Relaxed structures from a DFT study of these cases:
- RuO4 adsorbed on a full inhibitor layer of acetylacetone (enol) (bound by Hacac → C5H7O2* + ½ H2; 3.4 per nm²) on bare TiN(100)
- the reaction RuO4 → RuO3* + O* at a full inhibitor layer of acetylacetone (enol) (bound by Hacac → C5H7O2* + ½ H2; 3.4 per nm²) on bare TiN(100)
- the reaction RuO4 → RuO4* (between the inhibitors) at a full inhibitor layer of acetylacetone (enol) (bound by Hacac → C5H7O2* + ½ H2; 3.4 per nm²) on bare TiN(100)
- the reaction [C5H7O2]* + RuO4 → [C5H7O2]O2RuO2* at a full inhibitor layer of acetylacetone (enol) (bound by Hacac → C5H7O2* + ½ H2; 3.4 per nm²) on bare TiN(100)
- the reaction RuO4 → RuO3* + O* at a full inhibitor layer of acetylacetone (enol) (bound by Hacac → C5H7O2* + ½ H2; 3.4 per nm²), less one molecule per cell, on bare TiN(100)

They can include metastable forms and reference structures, such as a clean host or a free molecule. Learned potentials proposed many of the starting structures, and made any amorphous part.

A slab (C30H42N80O16RuTi80), relaxed in r2SCAN+rVV10 with the first 80 atoms held:
249
Lattice="13.3585 0 0 0 13.3585 0 0 0 27.5" pbc="T T F"
N 0 0 6
N 6.679 0 6
Ti 4.676 0.668 6
Ti 11.355 0.668 6
N 2.672 1.336 6
N 9.351 1.336 6
Ti 0.668 2.004 6
Ti 7.347 2.004 6
N 5.343 2.672 6
N 12.023 2.672 6
Ti 3.34 3.34 6
Ti 10.019 3.34 6
N 1.336 4.008 6
N 8.015 4.008 6
Ti 6.011 4.676 6
Ti 12.691 4.676 6
N 4.008 5.343 6
N 10.687 5.343 6
Ti 2.004 6.011 6
Ti 8.683 6.011 6
N 0 6.679 6
N 6.679 6.679 6
Ti 4.676 7.347 6
Ti 11.355 7.347 6
N 2.672 8.015 6
N 9.351 8.015 6
Ti 0.668 8.683 6
Ti 7.347 8.683 6
N 5.343 9.351 6
N 12.023 9.351 6
Ti 3.34 10.019 6
Ti 10.019 10.019 6
N 1.336 10.687 6
N 8.015 10.687 6
Ti 6.011 11.355 6
Ti 12.691 11.355 6
N 4.008 12.023 6
N 10.687 12.023 6
Ti 2.004 12.691 6
Ti 8.683 12.691 6
Ti 0 0 8.112
Ti 6.679 0 8.112
N 4.676 0.668 8.112
N 11.355 0.668 8.112
Ti 2.672 1.336 8.112
Ti 9.351 1.336 8.112
N 0.668 2.004 8.112
N 7.347 2.004 8.112
Ti 5.343 2.672 8.112
Ti 12.023 2.672 8.112
N 3.34 3.34 8.112
N 10.019 3.34 8.112
Ti 1.336 4.008 8.112
Ti 8.015 4.008 8.112
N 6.011 4.676 8.112
N 12.691 4.676 8.112
Ti 4.008 5.343 8.112
Ti 10.687 5.343 8.112
N 2.004 6.011 8.112
N 8.683 6.011 8.112
Ti 0 6.679 8.112
Ti 6.679 6.679 8.112
N 4.676 7.347 8.112
N 11.355 7.347 8.112
Ti 2.672 8.015 8.112
Ti 9.351 8.015 8.112
N 0.668 8.683 8.112
N 7.347 8.683 8.112
Ti 5.343 9.351 8.112
Ti 12.023 9.351 8.112
N 3.34 10.019 8.112
N 10.019 10.019 8.112
Ti 1.336 10.687 8.112
Ti 8.015 10.687 8.112
N 6.011 11.355 8.112
N 12.691 11.355 8.112
Ti 4.008 12.023 8.112
Ti 10.687 12.023 8.112
N 2.004 12.691 8.112
N 8.683 12.691 8.112
N -0.001 0.002 10.241
N 6.679 0.002 10.241
Ti 4.64 0.658 10.219
Ti 11.319 0.658 10.22
Ti 0.701 2.004 10.227
Ti 7.382 2.003 10.228
N 5.344 2.672 10.237
N 12.023 2.671 10.238
Ti 3.309 3.336 10.229
Ti 9.989 3.335 10.231
Ti 6.046 4.686 10.216
Ti 12.724 4.686 10.215
N 4.009 5.341 10.24
N 10.688 5.34 10.241
Ti 1.981 6.022 10.223
Ti 8.661 6.021 10.224
Ti 4.671 7.353 10.231
Ti 11.35 7.352 10.231
Ti 0.695 8.668 10.223
Ti 7.375 8.668 10.223
N 5.344 9.351 10.241
N 12.023 9.351 10.241
Ti 3.314 10.037 10.224
Ti 9.993 10.036 10.224
Ti 6.017 11.349 10.232
Ti 12.697 11.349 10.231
Ti 2.027 12.682 10.227
Ti 8.706 12.683 10.227
N 2.673 1.333 10.269
N 9.352 1.333 10.272
N 1.336 4.01 10.259
N 8.015 4.01 10.26
N 6.672 6.685 10.259
N 13.351 6.685 10.26
N 2.678 8.016 10.263
N 9.358 8.015 10.263
N 1.33 10.687 10.264
N 8.009 10.687 10.264
N 4.015 12.018 10.263
N 10.695 12.017 10.262
Ti 5.339 2.673 12.207
Ti 12.02 2.672 12.212
Ti 4.006 5.352 12.219
Ti 10.685 5.351 12.22
Ti 5.344 9.35 12.221
Ti 12.023 9.349 12.221
Ti 0.001 13.35 12.218
Ti 6.68 13.351 12.217
N 4.702 0.676 12.32
N 11.381 0.675 12.32
N 0.656 1.996 12.334
N 7.334 1.996 12.34
N 5.985 4.671 12.304
N 12.664 4.671 12.302
N 2.018 6.009 12.3
N 8.697 6.008 12.302
N 4.671 7.346 12.327
N 11.351 7.345 12.327
N 0.655 8.684 12.29
N 7.335 8.686 12.292
N 3.354 10.013 12.296
N 10.032 10.012 12.296
N 6.014 11.354 12.325
N 12.694 11.353 12.324
N 1.99 12.692 12.303
N 8.669 12.692 12.303
Ti 2.675 1.334 12.435
Ti 9.356 1.333 12.445
N 3.356 3.353 12.357
N 10.035 3.351 12.36
Ti 1.343 4.002 12.396
Ti 8.021 4.002 12.395
Ti 0.006 6.675 12.409
Ti 6.686 6.674 12.401
Ti 2.677 8.016 12.431
Ti 9.356 8.018 12.429
Ti 1.337 10.681 12.436
Ti 8.016 10.681 12.432
Ti 4.007 12.025 12.421
Ti 10.685 12.023 12.42
O 2.808 1.248 14.398
O 9.487 1.242 14.411
O 1.08 4.17 14.36
O 7.753 4.169 14.368
O 6.597 6.758 14.386
O 13.277 6.751 14.387
O 2.618 8.037 14.372
O 9.294 8.042 14.371
O 1.348 10.626 14.369
O 8.02 10.643 14.375
O 4.036 12.014 14.369
O 10.712 12.011 14.359
H 12.264 2.206 14.839
H 5.634 2.179 14.896
H 0.603 1.837 15.169
H 7.333 1.86 15.237
C 0.122 3.926 15.165
C 6.812 3.938 15.192
C 13.14 2.496 15.44
C 6.495 2.503 15.497
C 6.103 6.312 15.468
C 12.783 6.297 15.469
C 3.351 1.291 15.551
C 10.031 1.263 15.569
H 3.406 3.417 15.641
C 2.28 8.087 15.598
C 8.96 8.091 15.597
C 1.423 10.454 15.627
C 8.103 10.458 15.629
C 4.244 12.307 15.588
C 10.936 12.285 15.58
H 9.946 3.388 15.702
C 12.749 4.937 15.807
C 6.072 4.952 15.817
H 3.197 6.184 15.932
H 9.87 6.183 15.929
H 4.856 7.985 15.9
H 11.539 7.971 15.913
H 12.12 10.543 15.899
H 5.446 10.579 15.954
H 0.43 12.313 15.995
H 7.085 12.299 16.027
C 4.025 0.215 16.144
C 10.713 0.188 16.15
C 1.785 9.237 16.227
C 8.463 9.241 16.227
C 3.207 2.575 16.309
C 9.868 2.524 16.366
H 1.522 6.268 16.432
H 8.2 6.281 16.448
C 2.458 6.83 16.402
C 9.14 6.836 16.404
C 5.577 7.346 16.414
C 12.261 7.326 16.421
C 11.391 11.149 16.44
H 12.841 2.348 16.48
H 6.193 2.36 16.535
C 4.686 11.174 16.464
C 1.131 11.641 16.489
C 7.816 11.644 16.503
H 3.829 10.514 16.625
H 10.53 10.501 16.63
H 2.045 12.218 16.647
H 8.732 12.229 16.628
H 2.178 2.666 16.662
H 12.156 4.645 16.666
H 5.468 4.672 16.672
H 6.411 7.992 16.697
H 13.095 7.972 16.707
H 8.864 2.553 16.801
H 4.312 0.346 17.179
H 11.04 0.32 17.175
H 3.854 2.609 17.184
H 10.589 2.582 17.18
H 5.132 6.916 17.307
H 11.82 6.89 17.313
H 1.687 9.192 17.306
H 8.378 9.196 17.306
H 2.741 7.046 17.432
H 9.438 7.055 17.429
H 5.052 11.511 17.431
H 11.795 11.49 17.391
H 0.75 11.368 17.472
H 7.473 11.351 17.493
O 1.405 0.92 18.114
O 12.314 2.159 18.616
O 12.62 12.772 19.076
Ru 0.044 0.941 19.165
O 0.54 1.269 20.759

A slab (C30H42N80O16RuTi80), relaxed in r2SCAN+rVV10 with the first 80 atoms held:
249
Lattice="13.3585 0 0 0 13.3585 0 0 0 27.5" pbc="T T F"
N 0 0 6
N 6.679 0 6
Ti 4.676 0.668 6
Ti 11.355 0.668 6
N 2.672 1.336 6
N 9.351 1.336 6
Ti 0.668 2.004 6
Ti 7.347 2.004 6
N 5.343 2.672 6
N 12.023 2.672 6
Ti 3.34 3.34 6
Ti 10.019 3.34 6
N 1.336 4.008 6
N 8.015 4.008 6
Ti 6.011 4.676 6
Ti 12.691 4.676 6
N 4.008 5.343 6
N 10.687 5.343 6
Ti 2.004 6.011 6
Ti 8.683 6.011 6
N 0 6.679 6
N 6.679 6.679 6
Ti 4.676 7.347 6
Ti 11.355 7.347 6
N 2.672 8.015 6
N 9.351 8.015 6
Ti 0.668 8.683 6
Ti 7.347 8.683 6
N 5.343 9.351 6
N 12.023 9.351 6
Ti 3.34 10.019 6
Ti 10.019 10.019 6
N 1.336 10.687 6
N 8.015 10.687 6
Ti 6.011 11.355 6
Ti 12.691 11.355 6
N 4.008 12.023 6
N 10.687 12.023 6
Ti 2.004 12.691 6
Ti 8.683 12.691 6
Ti 0 0 8.112
Ti 6.679 0 8.112
N 4.676 0.668 8.112
N 11.355 0.668 8.112
Ti 2.672 1.336 8.112
Ti 9.351 1.336 8.112
N 0.668 2.004 8.112
N 7.347 2.004 8.112
Ti 5.343 2.672 8.112
Ti 12.023 2.672 8.112
N 3.34 3.34 8.112
N 10.019 3.34 8.112
Ti 1.336 4.008 8.112
Ti 8.015 4.008 8.112
N 6.011 4.676 8.112
N 12.691 4.676 8.112
Ti 4.008 5.343 8.112
Ti 10.687 5.343 8.112
N 2.004 6.011 8.112
N 8.683 6.011 8.112
Ti 0 6.679 8.112
Ti 6.679 6.679 8.112
N 4.676 7.347 8.112
N 11.355 7.347 8.112
Ti 2.672 8.015 8.112
Ti 9.351 8.015 8.112
N 0.668 8.683 8.112
N 7.347 8.683 8.112
Ti 5.343 9.351 8.112
Ti 12.023 9.351 8.112
N 3.34 10.019 8.112
N 10.019 10.019 8.112
Ti 1.336 10.687 8.112
Ti 8.015 10.687 8.112
N 6.011 11.355 8.112
N 12.691 11.355 8.112
Ti 4.008 12.023 8.112
Ti 10.687 12.023 8.112
N 2.004 12.691 8.112
N 8.683 12.691 8.112
N -0.001 0.002 10.241
N 6.679 0.002 10.241
Ti 4.64 0.658 10.219
Ti 11.319 0.658 10.22
Ti 0.7 2.005 10.227
Ti 7.382 2.004 10.228
N 5.343 2.672 10.237
N 12.022 2.671 10.238
Ti 3.308 3.335 10.229
Ti 9.988 3.334 10.232
Ti 6.046 4.686 10.215
Ti 12.724 4.686 10.215
N 4.008 5.341 10.24
N 10.687 5.34 10.241
Ti 1.981 6.022 10.223
Ti 8.661 6.022 10.225
Ti 4.671 7.353 10.231
Ti 11.35 7.352 10.23
Ti 0.695 8.669 10.222
Ti 7.374 8.668 10.223
N 5.344 9.351 10.24
N 12.023 9.351 10.24
Ti 3.314 10.036 10.224
Ti 9.992 10.036 10.224
Ti 6.017 11.35 10.232
Ti 12.696 11.349 10.231
Ti 2.027 12.682 10.227
Ti 8.706 12.683 10.228
N 2.672 1.333 10.269
N 9.352 1.333 10.272
N 1.335 4.011 10.259
N 8.015 4.01 10.261
N 6.671 6.686 10.258
N 13.35 6.686 10.259
N 2.679 8.016 10.262
N 9.358 8.015 10.262
N 1.33 10.687 10.264
N 8.009 10.687 10.264
N 4.015 12.017 10.263
N 10.695 12.017 10.262
Ti 5.338 2.673 12.207
Ti 12.02 2.672 12.211
Ti 4.007 5.352 12.219
Ti 10.685 5.351 12.22
Ti 12.023 9.349 12.221
Ti 5.344 9.35 12.221
Ti 0.001 13.349 12.217
Ti 6.681 13.351 12.217
N 4.702 0.676 12.32
N 11.381 0.675 12.32
N 0.656 1.997 12.333
N 7.334 1.996 12.341
N 5.984 4.671 12.305
N 12.663 4.672 12.301
N 2.017 6.01 12.3
N 8.696 6.008 12.303
N 4.671 7.346 12.326
N 11.351 7.345 12.325
N 0.656 8.684 12.29
N 7.335 8.685 12.292
N 3.354 10.013 12.296
N 10.032 10.012 12.296
N 6.014 11.355 12.326
N 12.695 11.353 12.325
N 1.99 12.692 12.304
N 8.669 12.693 12.305
Ti 2.673 1.336 12.435
Ti 9.357 1.334 12.446
N 3.356 3.353 12.357
N 10.035 3.351 12.361
Ti 1.342 4.004 12.396
Ti 8.02 4.002 12.396
Ti 0.005 6.676 12.406
Ti 6.685 6.674 12.4
Ti 2.677 8.016 12.429
Ti 9.355 8.017 12.427
Ti 1.337 10.681 12.436
Ti 8.016 10.681 12.432
Ti 4.006 12.026 12.42
Ti 10.684 12.023 12.418
O 9.492 1.243 14.417
O 2.805 1.255 14.399
O 1.068 4.177 14.36
O 7.751 4.169 14.369
O 6.591 6.765 14.389
O 13.272 6.766 14.387
O 2.622 8.034 14.368
O 9.297 8.039 14.369
O 1.35 10.62 14.372
O 8.021 10.637 14.376
O 4.034 12.02 14.368
O 10.713 12.009 14.358
H 12.233 2.225 14.786
H 5.626 2.182 14.888
H 0.562 1.843 15.158
H 7.323 1.861 15.241
C 0.097 3.936 15.151
C 6.805 3.94 15.19
C 13.096 2.508 15.41
C 6.484 2.506 15.495
C 6.1 6.316 15.47
C 12.776 6.311 15.468
C 3.345 1.297 15.554
C 10.026 1.255 15.578
C 2.288 8.08 15.595
C 8.966 8.086 15.596
C 1.432 10.447 15.63
C 8.108 10.452 15.63
C 4.245 12.315 15.586
C 10.94 12.28 15.579
H 3.483 3.417 15.66
H 9.956 3.379 15.742
C 12.726 4.948 15.795
C 6.065 4.954 15.813
H 3.236 6.195 15.941
H 9.911 6.198 15.941
H 4.873 8.002 15.919
H 11.555 7.998 15.927
H 12.138 10.546 15.889
H 5.453 10.593 15.947
H 0.443 12.308 16.002
H 7.1 12.299 16.025
C 4.023 0.221 16.144
C 10.714 0.179 16.154
C 1.798 9.23 16.228
C 8.472 9.236 16.228
C 3.201 2.583 16.309
H 12.77 2.358 16.441
C 9.848 2.506 16.39
H 1.541 6.231 16.365
H 8.223 6.248 16.394
C 2.463 6.817 16.389
C 9.148 6.828 16.396
C 5.583 7.345 16.426
C 12.269 7.341 16.428
C 11.4 11.141 16.432
H 6.175 2.365 16.531
C 4.692 11.183 16.46
C 1.142 11.632 16.494
C 7.822 11.637 16.505
H 2.154 2.722 16.582
H 3.839 10.518 16.622
H 10.544 10.483 16.61
H 8.74 12.214 16.641
H 5.461 4.674 16.667
H 12.131 4.655 16.652
H 6.426 7.976 16.722
H 13.113 7.972 16.716
H 2.056 12.208 16.655
H 8.831 2.537 16.79
H 11.04 0.307 17.18
H 4.311 0.351 17.178
H 10.544 2.546 17.226
H 3.785 2.59 17.228
H 5.13 6.909 17.312
H 11.825 6.905 17.319
H 1.704 9.184 17.307
H 8.389 9.191 17.307
H 2.697 7.02 17.434
H 9.402 7.04 17.435
H 5.06 11.52 17.427
H 11.796 11.474 17.389
H 7.466 11.343 17.491
H 0.759 11.358 17.476
O 1.427 0.931 18.051
O 12.381 2.246 18.578
Ru 0.093 1.013 19.132
O 12.627 12.864 19.097
O 0.643 1.374 20.703

A slab (C30H42N80O16RuTi80, net moment 0.8 μB), relaxed in r2SCAN+rVV10 with the first 80 atoms held:
249
Lattice="13.3585 0 0 0 13.3585 0 0 0 27.5" pbc="T T F"
N 0 0 6
N 6.679 0 6
Ti 4.676 0.668 6
Ti 11.355 0.668 6
N 2.672 1.336 6
N 9.351 1.336 6
Ti 0.668 2.004 6
Ti 7.347 2.004 6
N 5.343 2.672 6
N 12.023 2.672 6
Ti 3.34 3.34 6
Ti 10.019 3.34 6
N 1.336 4.008 6
N 8.015 4.008 6
Ti 6.011 4.676 6
Ti 12.691 4.676 6
N 4.008 5.343 6
N 10.687 5.343 6
Ti 2.004 6.011 6
Ti 8.683 6.011 6
N 0 6.679 6
N 6.679 6.679 6
Ti 4.676 7.347 6
Ti 11.355 7.347 6
N 2.672 8.015 6
N 9.351 8.015 6
Ti 0.668 8.683 6
Ti 7.347 8.683 6
N 5.343 9.351 6
N 12.023 9.351 6
Ti 3.34 10.019 6
Ti 10.019 10.019 6
N 1.336 10.687 6
N 8.015 10.687 6
Ti 6.011 11.355 6
Ti 12.691 11.355 6
N 4.008 12.023 6
N 10.687 12.023 6
Ti 2.004 12.691 6
Ti 8.683 12.691 6
Ti 0 0 8.112
Ti 6.679 0 8.112
N 4.676 0.668 8.112
N 11.355 0.668 8.112
Ti 2.672 1.336 8.112
Ti 9.351 1.336 8.112
N 0.668 2.004 8.112
N 7.347 2.004 8.112
Ti 5.343 2.672 8.112
Ti 12.023 2.672 8.112
N 3.34 3.34 8.112
N 10.019 3.34 8.112
Ti 1.336 4.008 8.112
Ti 8.015 4.008 8.112
N 6.011 4.676 8.112
N 12.691 4.676 8.112
Ti 4.008 5.343 8.112
Ti 10.687 5.343 8.112
N 2.004 6.011 8.112
N 8.683 6.011 8.112
Ti 0 6.679 8.112
Ti 6.679 6.679 8.112
N 4.676 7.347 8.112
N 11.355 7.347 8.112
Ti 2.672 8.015 8.112
Ti 9.351 8.015 8.112
N 0.668 8.683 8.112
N 7.347 8.683 8.112
Ti 5.343 9.351 8.112
Ti 12.023 9.351 8.112
N 3.34 10.019 8.112
N 10.019 10.019 8.112
Ti 1.336 10.687 8.112
Ti 8.015 10.687 8.112
N 6.011 11.355 8.112
N 12.691 11.355 8.112
Ti 4.008 12.023 8.112
Ti 10.687 12.023 8.112
N 2.004 12.691 8.112
N 8.683 12.691 8.112
N -0.001 0.002 10.242
N 6.678 0.002 10.241
Ti 4.64 0.658 10.219
Ti 11.319 0.658 10.22
Ti 0.701 2.004 10.227
Ti 7.382 2.004 10.228
N 5.344 2.672 10.237
N 12.023 2.671 10.238
Ti 3.309 3.336 10.228
Ti 9.989 3.334 10.231
Ti 6.046 4.686 10.215
Ti 12.724 4.686 10.215
N 4.008 5.341 10.24
N 10.688 5.34 10.241
Ti 1.981 6.022 10.223
Ti 8.661 6.022 10.224
Ti 4.671 7.353 10.231
Ti 11.35 7.352 10.231
Ti 0.695 8.668 10.223
Ti 7.375 8.668 10.223
N 5.344 9.351 10.241
N 12.023 9.351 10.241
Ti 3.313 10.037 10.224
Ti 9.992 10.036 10.224
Ti 6.017 11.349 10.232
Ti 12.697 11.349 10.231
Ti 2.027 12.682 10.227
Ti 8.706 12.683 10.227
N 2.673 1.333 10.269
N 9.352 1.333 10.272
N 1.336 4.011 10.259
N 8.015 4.01 10.26
N 6.671 6.685 10.259
N 13.351 6.685 10.26
N 2.678 8.016 10.263
N 9.358 8.016 10.263
N 1.33 10.687 10.264
N 8.009 10.687 10.264
N 4.015 12.018 10.263
N 10.695 12.017 10.262
Ti 5.338 2.673 12.207
Ti 12.02 2.672 12.212
Ti 4.006 5.352 12.219
Ti 10.685 5.351 12.221
Ti 5.344 9.35 12.221
Ti 12.023 9.349 12.221
Ti 0.001 13.35 12.218
Ti 6.68 13.351 12.217
N 4.702 0.676 12.32
N 11.381 0.675 12.32
N 0.656 1.997 12.333
N 7.334 1.996 12.34
N 5.984 4.671 12.304
N 12.664 4.671 12.302
N 2.018 6.01 12.3
N 8.697 6.008 12.302
N 4.671 7.346 12.327
N 11.351 7.345 12.327
N 0.655 8.684 12.29
N 7.335 8.686 12.291
N 3.354 10.013 12.296
N 10.032 10.012 12.296
N 6.014 11.354 12.325
N 12.694 11.353 12.324
N 1.99 12.692 12.303
N 8.669 12.693 12.302
Ti 2.675 1.334 12.435
Ti 9.356 1.333 12.446
N 3.356 3.353 12.357
N 10.035 3.351 12.36
Ti 1.343 4.003 12.397
Ti 8.021 4.002 12.396
Ti 0.005 6.675 12.409
Ti 6.686 6.674 12.401
Ti 2.677 8.016 12.431
Ti 9.356 8.018 12.429
Ti 1.337 10.682 12.436
Ti 8.016 10.682 12.432
Ti 4.006 12.025 12.421
Ti 10.685 12.023 12.42
O 2.809 1.249 14.397
O 9.487 1.24 14.411
O 1.08 4.172 14.359
O 7.753 4.171 14.367
O 6.596 6.758 14.386
O 13.277 6.752 14.386
O 2.618 8.038 14.372
O 9.294 8.041 14.371
O 1.348 10.626 14.369
O 8.021 10.642 14.375
O 4.036 12.015 14.369
O 10.71 12.01 14.357
H 12.264 2.208 14.838
H 5.636 2.18 14.896
H 0.604 1.839 15.167
H 7.335 1.862 15.237
C 0.123 3.927 15.165
C 6.813 3.939 15.193
C 13.141 2.497 15.439
C 6.497 2.504 15.498
C 6.103 6.313 15.469
C 12.784 6.298 15.47
C 3.352 1.292 15.551
C 10.033 1.262 15.568
H 3.406 3.418 15.636
C 2.28 8.087 15.598
C 8.959 8.09 15.596
C 1.423 10.454 15.627
C 8.103 10.457 15.629
C 4.243 12.309 15.588
C 10.936 12.284 15.578
H 9.947 3.386 15.702
C 12.75 4.938 15.807
C 6.074 4.953 15.818
H 3.2 6.185 15.933
H 9.872 6.183 15.928
H 4.856 7.987 15.9
H 11.54 7.972 15.914
H 12.12 10.542 15.893
H 5.446 10.582 15.953
H 0.432 12.315 15.994
H 7.088 12.299 16.027
C 4.024 0.216 16.145
C 10.715 0.187 16.149
C 1.785 9.237 16.227
C 8.464 9.24 16.227
C 3.209 2.578 16.306
C 9.87 2.523 16.366
H 1.524 6.267 16.43
H 8.202 6.279 16.447
C 2.459 6.831 16.402
C 9.141 6.836 16.403
C 5.577 7.347 16.414
C 12.261 7.327 16.421
C 11.392 11.147 16.437
H 12.842 2.349 16.479
H 6.195 2.36 16.535
C 4.686 11.176 16.464
C 1.131 11.641 16.489
C 7.818 11.643 16.503
H 3.829 10.515 16.626
H 10.531 10.499 16.626
H 2.045 12.217 16.649
H 8.734 12.226 16.63
H 2.181 2.667 16.662
H 12.16 4.645 16.667
H 5.47 4.673 16.673
H 6.412 7.993 16.698
H 13.096 7.972 16.707
H 8.867 2.551 16.802
H 4.309 0.347 17.181
H 11.045 0.319 17.173
H 3.858 2.613 17.179
H 10.592 2.579 17.179
H 5.132 6.917 17.307
H 11.821 6.89 17.313
H 1.688 9.192 17.306
H 8.379 9.195 17.306
H 2.74 7.046 17.432
H 9.439 7.054 17.428
H 5.052 11.513 17.431
H 11.796 11.487 17.388
H 0.748 11.37 17.471
H 7.473 11.35 17.493
O 1.404 0.917 18.091
O 12.315 2.172 18.595
O 12.618 12.775 19.048
Ru 0.042 0.946 19.146
O 0.53 1.286 20.743
